Relaxed structures from a DFT study of interstitial C near the interface of SiO2 on the polar faces of 4H-SiC

They can include metastable forms and reference structures, such as a clean host or a free molecule. Learned potentials proposed many of the starting structures, and made any amorphous part.

A periodic cell (C92H8O63Si120, charge +2), relaxed in r2SCAN:
283
Lattice="11.0972 0 0 -0.4268 11.089 0 -0.8096 0.6209 25.9901" pbc="T T T"
C 4.063 4.636 0.51
C 4.93 1.636 0.629
C 3.173 7.625 0.627
C 7.961 1.041 0.719
C 1.885 2.382 0.744
C 0.962 5.294 0.706
C 6.162 6.863 0.694
C 8.285 9.02 0.707
C 2.318 10.558 0.743
C 10.852 0.106 0.752
C 10.01 3.044 0.77
C 7.028 3.886 0.768
C 9.182 6.056 0.801
C 0.186 8.286 0.795
C 5.302 9.812 0.771
Si 3.624 2.9 1.223
Si 2.753 5.858 1.163
Si 6.586 2.173 1.336
Si 5.736 5.132 1.29
Si 4.876 8.086 1.327
Si 1.897 8.821 1.335
Si 7.029 10.32 1.254
Si 4.03 11.044 1.344
Si 1.458 0.659 1.364
Si 0.597 3.572 1.372
Si 8.731 4.308 1.383
Si -0.228 6.593 1.43
Si 7.849 7.325 1.353
Si 9.984 9.499 1.374
Si 9.632 1.36 1.483
C 2.745 5.838 3.116
C 1.467 0.664 3.247
C 6.592 2.144 3.223
C 3.617 2.892 3.152
C 0.615 3.603 3.25
C 5.727 5.106 3.189
C 7.875 7.311 3.23
C 4.877 8.067 3.209
C 1.903 8.802 3.223
C 7.033 10.306 3.178
C 4.033 11.031 3.227
C 9.599 1.382 3.319
C 8.732 4.349 3.254
C -0.224 6.565 3.278
C 10.001 9.516 3.253
Si 3.181 1.175 3.846
Si 5.304 3.383 3.833
Si 2.336 4.121 3.812
Si 4.444 6.338 3.817
Si 1.495 7.071 3.845
Si 6.586 8.569 3.83
Si 6.165 0.424 3.85
Si 0.206 1.89 3.91
Si 8.293 2.626 3.88
Si 10.44 4.838 3.882
Si 7.433 5.588 3.85
Si 9.577 7.803 3.885
Si 3.603 9.305 3.856
Si 0.617 10.025 3.873
Si 8.721 10.747 3.889
C 6.166 0.409 5.743
C 3.181 1.165 5.748
C 5.309 3.373 5.733
C 2.339 4.117 5.724
C 7.438 5.588 5.739
C 4.449 6.335 5.719
C 1.49 7.066 5.738
C 6.587 8.557 5.727
C 0.197 1.89 5.784
C 8.292 2.623 5.76
C 10.439 4.841 5.76
C 9.581 7.799 5.763
C 3.605 9.296 5.75
C 0.619 10.023 5.766
C 8.72 10.747 5.769
Si 1.48 0.66 6.396
Si 9.576 1.387 6.379
Si 6.583 2.128 6.371
Si 3.61 2.883 6.379
Si 0.637 3.619 6.374
Si 8.725 4.351 6.367
Si 5.727 5.101 6.356
Si 2.76 5.833 6.376
Si -0.218 6.568 6.367
Si 7.862 7.317 6.359
Si 4.882 8.057 6.366
Si 1.906 8.789 6.384
Si 10.009 9.523 6.393
Si 7.013 10.269 6.389
Si 4.035 11.017 6.383
C 8.724 4.352 8.243
C 5.719 5.105 8.238
C -0.218 6.574 8.241
C 7.855 7.325 8.232
C 1.474 0.664 8.283
C 9.569 1.386 8.25
C 6.573 2.12 8.252
C 3.607 2.879 8.278
C 0.639 3.623 8.252
C 2.754 5.835 8.272
C 4.881 8.056 8.259
C 1.902 8.789 8.272
C 10.004 9.528 8.274
C 7.007 10.272 8.277
C 4.029 11.014 8.279
Si 10.035 3.1 8.849
Si 6.987 3.848 8.837
Si 9.158 6.107 8.827
Si 7.867 0.908 8.911
Si 4.877 1.643 8.938
Si 1.906 2.393 8.921
Si 4.029 4.599 8.918
Si 1.05 5.339 8.91
Si 6.159 6.822 8.89
Si 3.186 7.555 8.915
Si 0.194 8.291 8.898
Si 8.289 9.037 8.901
Si 5.304 9.774 8.92
Si 2.329 10.513 8.91
Si -0.669 11.258 8.901
C 10.044 3.09 10.708
C 6.974 3.84 10.686
C 9.154 6.115 10.674
C 7.864 0.913 10.816
C 1.899 2.403 10.824
C 4.03 4.601 10.823
C 1.046 5.339 10.817
C 6.157 6.821 10.785
C 3.188 7.556 10.82
C 0.185 8.287 10.785
C 8.281 9.037 10.792
C 5.301 9.774 10.822
C 2.321 10.513 10.795
C -0.68 11.267 10.786
C 4.87 1.642 10.864
Si 8.718 4.353 11.106
Si 1.461 0.666 11.396
Si 9.569 1.42 11.443
Si 5.76 5.086 11.398
Si -0.268 6.556 11.405
Si 7.869 7.294 11.398
Si 1.89 8.788 11.415
Si 9.996 9.535 11.386
Si 7.005 10.274 11.448
Si 6.593 2.157 11.456
Si 3.59 2.897 11.505
Si 0.596 3.622 11.458
Si 2.756 5.836 11.467
Si 4.893 8.053 11.474
Si 4.013 10.99 11.479
C 8.732 4.33 12.828
C 1.463 0.661 13.249
C 9.996 9.544 13.247
C 5.808 5.069 13.275
C -0.293 6.525 13.305
C 7.89 7.261 13.293
C 1.874 8.778 13.285
C 7.006 10.274 13.338
C 9.563 1.443 13.399
C 6.609 2.166 13.385
C 0.56 3.625 13.407
C 2.777 5.846 13.375
C 4.913 8.045 13.416
C 4.011 10.967 13.398
C 3.572 2.911 13.467
Si 7.626 5.429 13.812
Si 0.596 10.014 13.841
Si 3.156 1.136 13.941
Si 0.196 1.872 13.94
Si 8.342 2.872 13.885
Si 10.183 4.787 13.863
Si 4.549 6.289 13.942
Si 1.412 7.061 13.911
Si 9.584 7.806 13.857
Si 8.717 10.773 13.926
Si 6.153 0.425 13.985
Si 5.339 3.403 13.974
Si 6.655 8.522 13.985
Si 3.546 9.205 14.041
Si 2.238 4.188 14.075
C 8.709 4.395 15.156
H 1.255 7.142 15.359
O 9.537 7.954 15.484
O 0.627 10.149 15.497
O 6.007 0.458 15.601
O 2.924 0.995 15.576
O 0.363 1.641 15.59
O 5.506 3.611 15.601
O 4.8 6.154 15.568
O 6.994 8.574 15.615
O 8.739 10.53 15.557
O 1.998 4.47 15.697
O 3.313 8.936 15.659
Si 1.457 0.514 16.083
Si 8.496 9.023 16.145
H 8.689 4.434 16.242
Si 5.205 4.903 16.537
H 10.272 1.736 17.053
Si 2.422 5.12 17.142
O 2.449 6.745 17.118
Si 3.103 8.231 17.122
Si 6.17 0.751 17.173
O 7.353 1.833 17.358
O 3.907 4.556 17.432
O 6.314 5.267 17.646
O 8.801 8.993 17.708
O 4.818 1.405 17.828
O 4.56 8.172 17.791
O 9.895 1.461 17.9
O 6.082 10.404 17.86
C 1.592 0.594 17.985
O 2.142 9.146 18.083
O 1.364 1.726 18.294
Si 8.546 2.179 18.397
O 1.571 4.589 18.409
O 8.775 3.79 18.506
Si 5.62 9.046 18.627
O 9.036 6.508 18.68
Si 8.432 7.995 18.928
O 6.818 8.029 18.979
Si 4.665 2.203 19.25
Si 1.579 10.19 19.172
Si 5.969 4.994 19.251
O 5.712 3.401 19.393
O 3.187 2.751 19.545
Si 8.777 5.104 19.466
H 4.861 5.805 19.744
O 0.109 9.914 19.745
O 8.138 1.51 19.812
Si 1.971 3.778 19.774
O 4.946 9.505 20.009
O 7.305 5.274 20.119
O 0.634 3.05 20.336
O 9.015 8.614 20.294
O 5.031 1.096 20.361
O 2.591 10.502 20.396
O 9.872 4.908 20.628
Si 4.181 10.687 20.767
Si 10.049 9.701 20.874
O 2.456 4.796 20.963
Si 8.69 1.234 21.299
Si -0.474 3.667 21.349
O 9.269 11.047 21.288
O 9.552 2.536 21.745
O 1.037 6.804 21.802
Si 1.639 5.359 22.24
O -0.321 9.083 22.175
O 7.407 0.989 22.275
O 4.669 10.593 22.299
O 0.398 4.328 22.572
Si 0.144 7.692 22.814
Si 5.69 11.555 23.122
O 9.924 6.815 23.211
O 2.513 5.618 23.579
O 5.218 1.595 23.815
O 8.813 4.456 24.092
O 1.081 7.961 24.114
O 4.056 3.718 24.199
O 9.75 2.018 24.311
O 5.098 5.986 24.323
O 3.923 8.166 24.268
O 6.665 8.274 24.27
O 2.407 10.12 24.327
O 8.736 10.344 24.332
O 0.007 11.24 24.32
O 2.617 1.586 24.353
O 6.212 10.723 24.394
Si 9.564 5.872 24.457
Si 3.68 5.199 24.615
Si 4.064 2.221 24.726
Si 5.32 7.519 24.81
Si 2.434 8.565 24.767
Si 7.335 9.672 24.845
Si 1.506 11.318 24.885
Si 9.639 11.614 24.873
Si 8.789 3.115 25.031
O 7.428 2.15 25.323
O -0.12 5.684 25.285
O 8.525 6.757 25.358
H 0.994 3.014 25.639
H 6.252 4.497 25.664
H -0.644 8.862 25.69
H 4.457 10.438 25.668

A periodic cell (C92H8O63Si120, charge +2), relaxed in r2SCAN:
283
Lattice="11.0972 0 0 -0.4268 11.089 0 -0.8096 0.6209 25.9901" pbc="T T T"
C 4.057 4.632 0.5
C 4.926 1.632 0.632
C 3.17 7.624 0.621
C 7.959 1.039 0.715
C 1.881 2.381 0.746
C 0.962 5.295 0.707
C 6.157 6.86 0.69
C 8.275 9.023 0.691
C 2.313 10.558 0.745
C 10.847 0.107 0.751
C 10.007 3.046 0.771
C 7.026 3.885 0.766
C 9.18 6.058 0.802
C 0.182 8.286 0.791
C 5.3 9.813 0.771
Si 3.619 2.898 1.223
Si 2.751 5.857 1.16
Si 6.585 2.172 1.334
Si 5.732 5.129 1.285
Si 7.845 7.326 1.347
Si 4.874 8.085 1.324
Si 1.894 8.82 1.333
Si 7.026 10.32 1.256
Si 4.027 11.042 1.348
Si 1.454 0.659 1.366
Si 0.596 3.574 1.372
Si 8.729 4.31 1.382
Si -0.23 6.592 1.431
Si 9.977 9.499 1.367
Si 9.628 1.361 1.483
C 2.747 5.838 3.116
C 1.467 0.664 3.249
C 6.593 2.143 3.222
C 3.617 2.892 3.153
C 5.726 5.105 3.186
C 7.875 7.313 3.226
C 4.877 8.066 3.208
C 1.903 8.801 3.222
C 9.999 9.515 3.249
C 7.033 10.306 3.179
C 4.033 11.03 3.229
C 9.6 1.382 3.319
C 0.616 3.604 3.251
C 8.733 4.35 3.254
C -0.223 6.566 3.278
Si 3.181 1.175 3.847
Si 5.305 3.382 3.833
Si 2.337 4.122 3.813
Si 7.433 5.589 3.848
Si 4.445 6.337 3.816
Si 1.496 7.071 3.845
Si 6.587 8.569 3.829
Si 6.166 0.424 3.852
Si 0.207 1.891 3.911
Si 8.294 2.627 3.881
Si 10.441 4.839 3.884
Si 9.578 7.803 3.883
Si 3.604 9.304 3.857
Si 0.617 10.024 3.872
Si 8.722 10.747 3.889
C 6.17 0.409 5.745
C 5.313 3.373 5.734
C 2.343 4.118 5.726
C 7.442 5.588 5.739
C 4.453 6.336 5.72
C 1.494 7.067 5.74
C 6.59 8.558 5.728
C 3.184 1.165 5.751
C 0.201 1.89 5.786
C 8.296 2.624 5.762
C 10.443 4.843 5.762
C 9.585 7.8 5.764
C 3.608 9.297 5.752
C 0.623 10.023 5.767
C 8.724 10.747 5.771
Si 1.484 0.661 6.399
Si 9.581 1.388 6.381
Si 6.587 2.129 6.373
Si 3.614 2.884 6.381
Si 0.641 3.62 6.377
Si 8.729 4.352 6.368
Si 5.731 5.102 6.356
Si 2.764 5.835 6.378
Si -0.214 6.57 6.369
Si 7.866 7.318 6.359
Si 4.886 8.058 6.367
Si 1.91 8.79 6.386
Si 10.014 9.524 6.395
Si 7.017 10.269 6.391
Si 4.038 11.018 6.386
C 8.732 4.352 8.245
C 5.726 5.106 8.239
C -0.21 6.576 8.244
C 7.862 7.325 8.234
C 1.481 0.665 8.289
C 9.578 1.386 8.254
C 6.581 2.121 8.255
C 3.614 2.881 8.281
C 0.645 3.623 8.256
C 2.761 5.837 8.276
C 4.888 8.058 8.262
C 1.909 8.792 8.277
C 10.013 9.53 8.277
C 7.015 10.273 8.282
C 4.036 11.015 8.283
Si 6.995 3.851 8.838
Si 9.167 6.107 8.829
Si 7.877 0.91 8.914
Si 4.884 1.644 8.94
Si 1.913 2.394 8.927
Si 10.042 3.099 8.854
Si 4.036 4.601 8.92
Si 1.057 5.339 8.914
Si 6.167 6.823 8.892
Si 3.192 7.558 8.919
Si 0.202 8.293 8.904
Si 8.301 9.037 8.902
Si 5.31 9.776 8.923
Si 2.335 10.516 8.919
Si -0.66 11.259 8.909
C 10.053 3.087 10.715
C 6.986 3.844 10.687
C 9.166 6.113 10.676
C 7.879 0.915 10.821
C 1.909 2.404 10.831
C 4.04 4.604 10.826
C 1.055 5.336 10.822
C 6.168 6.822 10.789
C 3.196 7.561 10.824
C 0.197 8.289 10.792
C 8.3 9.034 10.792
C 5.31 9.777 10.828
C 2.329 10.519 10.807
C -0.667 11.268 10.798
C 4.88 1.645 10.868
Si 8.729 4.353 11.11
Si 1.47 0.672 11.416
Si 5.77 5.087 11.402
Si -0.256 6.556 11.408
Si 7.882 7.293 11.397
Si 1.898 8.794 11.429
Si 10.013 9.537 11.403
Si 7.024 10.27 11.437
Si 9.584 1.419 11.459
Si 6.606 2.162 11.45
Si 3.6 2.899 11.508
Si 0.604 3.618 11.468
Si 2.764 5.84 11.466
Si 4.902 8.055 11.476
Si 4.021 10.996 11.49
C 8.747 4.328 12.834
C 1.474 0.671 13.27
C 5.82 5.067 13.284
C -0.277 6.525 13.308
C 7.908 7.258 13.29
C 1.884 8.789 13.3
C 10.02 9.548 13.27
C 7.034 10.259 13.317
C 9.582 1.441 13.43
C 6.624 2.171 13.378
C 0.567 3.618 13.418
C 2.786 5.852 13.369
C 4.924 8.044 13.42
C 4.025 10.979 13.422
C 3.583 2.917 13.468
Si 7.64 5.43 13.815
Si 6.193 0.417 13.934
Si 8.358 2.872 13.892
Si 10.198 4.788 13.868
Si 4.555 6.287 13.941
Si 1.425 7.068 13.917
Si 9.602 7.806 13.858
Si 0.62 10.037 13.892
Si 8.734 10.766 13.94
Si 3.152 1.149 13.974
Si 0.217 1.867 14.002
Si 5.348 3.398 13.974
Si 6.67 8.513 13.977
Si 2.244 4.193 14.06
Si 3.559 9.21 14.05
C 8.718 4.399 15.161
H 1.268 7.142 15.365
O 9.554 7.937 15.486
O 0.668 10.203 15.534
O 6.205 0.407 15.558
O 2.911 1.066 15.603
O 5.503 3.58 15.619
O 4.79 6.13 15.569
O 7.007 8.547 15.606
O 8.731 10.511 15.575
O 0.389 1.648 15.661
O 1.986 4.49 15.674
O 3.323 8.945 15.661
Si 1.491 0.539 16.234
H 8.698 4.442 16.247
Si 8.506 8.992 16.15
Si 5.174 4.881 16.537
Si 6.555 0.656 17.085
Si 2.401 5.141 17.112
O 2.515 6.75 17.112
Si 3.09 8.274 17.137
H 10.485 1.805 17.181
O 7.621 1.83 17.278
O 3.865 4.512 17.42
O 6.262 5.265 17.664
O 8.807 8.948 17.711
O 3.698 11.312 17.715
O 4.565 8.274 17.794
O 6.388 10.336 17.823
O 1.128 11.489 17.834
C 4.872 1.156 17.877
O 10.125 1.615 18.059
O 2.043 9.075 18.077
O 1.472 4.625 18.334
Si 8.7 2.22 18.444
O 8.747 3.834 18.586
Si 5.672 9.091 18.618
O 9.002 6.511 18.743
Si 1.47 10.32 18.945
O 6.807 8.03 19.048
Si 8.427 8.009 18.965
Si 4.457 2.358 19.34
Si 5.865 5.14 19.268
O 2.887 2.646 19.386
O 5.428 3.592 19.513
Si 8.697 5.138 19.549
Si 1.784 3.788 19.695
H 4.81 6.056 19.686
O 0.073 10.032 19.693
O 8.152 1.495 19.785
O 4.982 9.726 19.916
O 0.43 3.095 20.23
O 7.204 5.314 20.15
O 2.527 10.647 20.167
O 9.03 8.647 20.305
O 4.915 1.249 20.409
Si 4.063 10.788 20.686
O 9.733 4.947 20.763
Si 10.085 9.74 20.848
O 2.379 4.72 20.903
Si 8.649 1.202 21.298
O 9.259 11.048 21.326
Si -0.58 3.669 21.374
O 9.461 2.528 21.772
O 1.019 6.749 21.779
O -0.26 9.081 22.122
O 7.325 0.934 22.209
Si 1.614 5.303 22.214
O 4.519 10.637 22.231
O 0.38 4.267 22.559
Si 0.162 7.686 22.782
Si 5.611 11.515 23.073
O 9.933 6.834 23.213
O 2.517 5.557 23.532
O 5.201 1.564 23.824
O 8.823 4.464 24.091
O 1.113 7.942 24.076
O 4.083 3.704 24.205
O 9.764 2.03 24.315
O 5.084 5.983 24.311
O 3.931 8.174 24.262
O 6.678 8.242 24.271
O 2.401 10.123 24.33
O 8.704 10.372 24.323
O 6.154 10.653 24.315
O -0.005 11.226 24.324
O 2.601 1.591 24.358
Si 9.572 5.884 24.456
Si 3.675 5.183 24.601
Si 4.057 2.209 24.733
Si 5.319 7.51 24.807
Si 2.439 8.566 24.758
Si 7.314 9.667 24.824
Si 1.495 11.317 24.888
Si 9.63 11.62 24.873
Si 8.793 3.121 25.031
O 7.437 2.138 25.315
O -0.112 5.686 25.282
O 8.535 6.76 25.36
H 0.99 3.013 25.641
H 6.251 4.495 25.661
H -0.646 8.858 25.686
H 4.457 10.441 25.668

A periodic cell (C92H8O63Si120, charge -3, net moment 1 μB), relaxed in r2SCAN:
283
Lattice="11.0972 0 0 -0.4268 11.089 0 -0.8096 0.6209 25.9901" pbc="T T T"
C 4.048 4.629 0.466
C 4.927 1.628 0.637
C 3.166 7.623 0.617
C 7.959 1.037 0.732
C 1.883 2.377 0.744
C 0.967 5.292 0.726
C 6.157 6.855 0.681
C 8.278 9.014 0.703
C 10.848 0.098 0.76
C 10.005 3.046 0.779
C 7.025 3.885 0.763
C 9.179 6.057 0.809
C 0.181 8.282 0.796
C 5.298 9.809 0.778
C 2.313 10.558 0.753
Si 3.623 2.898 1.211
Si 2.757 5.846 1.155
Si 6.586 2.17 1.338
Si 5.721 5.123 1.269
Si 7.848 7.311 1.344
Si 4.875 8.075 1.322
Si 1.894 8.813 1.331
Si 7.033 10.312 1.263
Si 1.451 0.661 1.372
Si 0.6 3.565 1.378
Si 8.732 4.309 1.376
Si -0.229 6.579 1.428
Si 9.98 9.491 1.374
Si 4.031 11.04 1.352
Si 9.639 1.357 1.49
C 3.616 2.894 3.149
C 2.752 5.835 3.113
C 6.591 2.146 3.222
C 5.725 5.106 3.177
C 7.873 7.31 3.227
C 4.878 8.068 3.206
C 1.906 8.797 3.22
C 7.035 10.302 3.183
C 4.036 11.033 3.23
C 1.47 0.66 3.252
C 9.598 1.383 3.324
C 0.617 3.603 3.254
C 8.734 4.348 3.251
C -0.223 6.568 3.278
C 10.001 9.516 3.255
Si 6.175 0.421 3.847
Si 3.185 1.172 3.845
Si 5.309 3.38 3.823
Si 2.337 4.121 3.808
Si 7.435 5.584 3.842
Si 4.448 6.335 3.802
Si 1.498 7.061 3.837
Si 6.589 8.566 3.821
Si 0.209 1.889 3.899
Si 8.295 2.622 3.879
Si 10.447 4.838 3.878
Si 9.582 7.796 3.877
Si 3.608 9.302 3.853
Si 0.624 10.019 3.87
Si 8.723 10.747 3.885
C 6.174 0.408 5.742
C 3.188 1.162 5.749
C 5.315 3.371 5.729
C 2.347 4.114 5.722
C 7.444 5.587 5.735
C 4.457 6.332 5.714
C 1.496 7.064 5.734
C 6.594 8.554 5.726
C 3.611 9.293 5.748
C 0.204 1.886 5.78
C 8.3 2.624 5.76
C 10.444 4.841 5.758
C 9.587 7.798 5.761
C 0.625 10.018 5.765
C 8.728 10.745 5.769
Si 5.734 5.102 6.35
Si 1.487 0.66 6.391
Si 9.582 1.388 6.375
Si 6.59 2.131 6.368
Si 3.617 2.884 6.374
Si 0.643 3.621 6.368
Si 8.729 4.354 6.364
Si 2.765 5.836 6.369
Si -0.212 6.57 6.362
Si 7.868 7.319 6.355
Si 4.889 8.058 6.36
Si 1.912 8.789 6.379
Si 10.015 9.523 6.389
Si 7.019 10.27 6.386
Si 4.042 11.017 6.38
C 9.584 1.394 8.247
C 0.651 3.631 8.245
C 8.738 4.36 8.242
C 5.736 5.115 8.234
C -0.205 6.585 8.238
C 7.87 7.334 8.233
C 1.487 0.672 8.279
C 6.589 2.129 8.252
C 3.623 2.889 8.274
C 2.769 5.844 8.267
C 4.896 8.065 8.256
C 1.916 8.796 8.269
C 10.019 9.537 8.273
C 7.025 10.28 8.277
C 4.046 11.023 8.276
Si 10.048 3.11 8.844
Si 7 3.861 8.833
Si 9.172 6.117 8.824
Si 7.882 0.92 8.91
Si 4.892 1.655 8.934
Si 1.918 2.406 8.911
Si 4.043 4.614 8.911
Si 1.062 5.352 8.9
Si 6.172 6.835 8.887
Si 3.199 7.568 8.911
Si 0.208 8.305 8.898
Si 8.306 9.049 8.902
Si 5.32 9.785 8.915
Si 2.343 10.524 8.903
Si -0.657 11.27 8.899
C 10.061 3.106 10.702
C 6.996 3.858 10.685
C 9.174 6.129 10.673
C 7.889 0.931 10.819
C 1.92 2.424 10.807
C 4.051 4.624 10.812
C 1.065 5.358 10.805
C 6.18 6.839 10.784
C 3.207 7.579 10.815
C 0.207 8.307 10.786
C 8.312 9.055 10.796
C 5.327 9.789 10.816
C 2.345 10.531 10.784
C -0.658 11.283 10.783
C 4.892 1.66 10.859
Si 8.744 4.363 11.106
Si 1.487 0.684 11.387
Si 0.618 3.637 11.448
Si 5.782 5.102 11.396
Si -0.243 6.573 11.4
Si 7.896 7.31 11.396
Si 1.911 8.813 11.422
Si 10.031 9.557 11.405
Si 7.035 10.288 11.446
Si 9.601 1.435 11.454
Si 6.616 2.172 11.456
Si 3.61 2.917 11.492
Si 2.778 5.856 11.455
Si 4.915 8.07 11.472
Si 4.04 11.002 11.475
C 8.749 4.349 12.828
C 1.498 0.691 13.214
C 5.828 5.091 13.274
C -0.27 6.548 13.299
C 7.919 7.282 13.29
C 1.892 8.813 13.289
C 10.041 9.576 13.271
C 7.04 10.29 13.33
C 9.604 1.465 13.417
C 6.632 2.187 13.387
C 3.593 2.943 13.43
C 0.58 3.65 13.376
C 2.796 5.874 13.353
C 4.935 8.065 13.414
C 4.044 10.984 13.381
Si 7.651 5.446 13.811
Si 3.179 1.161 13.922
Si 8.377 2.885 13.891
Si 10.214 4.8 13.851
Si 4.563 6.308 13.937
Si 1.439 7.092 13.9
Si 9.617 7.835 13.855
Si 0.65 10.087 13.908
Si 8.754 10.793 13.94
Si 6.182 0.435 13.978
Si 0.264 1.892 13.974
Si 5.349 3.421 13.963
Si 6.68 8.539 13.975
Si 2.251 4.213 14.055
Si 3.563 9.227 14.053
C 8.739 4.412 15.153
H 1.28 7.162 15.346
O 3.025 1.05 15.52
O 9.557 7.958 15.485
O 0.732 10.284 15.526
O 6.093 0.43 15.591
O 0.519 1.742 15.568
O 5.485 3.627 15.592
O 4.787 6.16 15.562
O 7.013 8.569 15.604
O 8.747 10.524 15.563
O 1.993 4.536 15.653
O 3.325 8.92 15.655
H 8.729 4.438 16.239
Si 8.512 9.024 16.151
Si 1.589 0.647 16.277
Si 5.141 4.901 16.541
O 2.396 6.768 17.136
Si 6.236 0.743 17.169
Si 2.339 5.133 17.156
Si 3.016 8.285 17.154
O 7.474 1.758 17.341
O 3.837 4.565 17.42
O 6.244 5.248 17.662
O 8.781 8.96 17.713
O 4.917 1.46 17.758
O 4.492 8.182 17.806
O 9.965 1.504 17.936
O 6.063 10.38 17.873
C 1.751 0.77 18.021
O 2.06 9.218 18.05
H -0.174 1.83 18.172
O 1.437 4.562 18.342
O 1.194 2.066 18.365
Si 8.623 2.149 18.424
O 8.721 3.789 18.566
Si 5.567 9.036 18.64
O 8.98 6.501 18.745
O 6.779 8.022 18.975
Si 8.393 8.001 18.957
Si 1.491 10.434 19.047
Si 4.624 2.138 19.213
Si 5.875 4.943 19.26
O 5.671 3.355 19.405
Si 1.69 3.327 19.471
Si 8.685 5.095 19.522
O 3.191 2.678 19.585
H 4.756 5.747 19.741
O 8.098 1.495 19.831
O 0.099 9.935 19.781
O 4.919 9.456 20.043
O 7.196 5.284 20.134
O 5.043 1.009 20.292
O 8.965 8.655 20.309
O 0.329 2.931 20.353
O 2.519 10.464 20.385
O 9.715 4.913 20.741
Si 4.079 10.646 20.732
O 2.188 4.519 20.793
Si 10.062 9.713 20.872
Si 8.629 1.199 21.315
Si -0.629 3.637 21.414
O 9.256 11.046 21.351
O 1.022 6.7 21.751
O 9.355 2.546 21.856
Si 1.583 5.189 22.09
O -0.336 9.022 22.173
O 7.331 0.889 22.258
O 4.555 10.568 22.288
O 0.291 4.278 22.61
Si 0.175 7.623 22.759
Si 5.615 11.481 23.1
O 9.943 6.787 23.216
O 2.526 5.462 23.426
O 5.189 1.53 23.838
O 8.801 4.458 24.111
O 1.136 7.898 24.054
O 4.145 3.694 24.222
O 9.774 2.03 24.347
O 5.063 5.995 24.278
O 3.93 8.19 24.266
O 6.672 8.245 24.264
O 2.377 10.116 24.328
O 8.704 10.369 24.333
O -0.007 11.229 24.335
O 2.6 1.594 24.369
O 6.159 10.658 24.375
Si 3.653 5.17 24.542
Si 9.588 5.861 24.47
Si 4.063 2.2 24.745
Si 5.312 7.509 24.803
Si 2.429 8.558 24.756
Si 7.319 9.658 24.845
Si 1.493 11.319 24.9
Si 9.629 11.616 24.89
Si 8.787 3.118 25.047
O 7.432 2.144 25.32
O -0.099 5.644 25.29
O 8.554 6.765 25.354
H 0.986 3.013 25.64
H 6.248 4.489 25.659
H -0.65 8.856 25.691
H 4.454 10.444 25.677
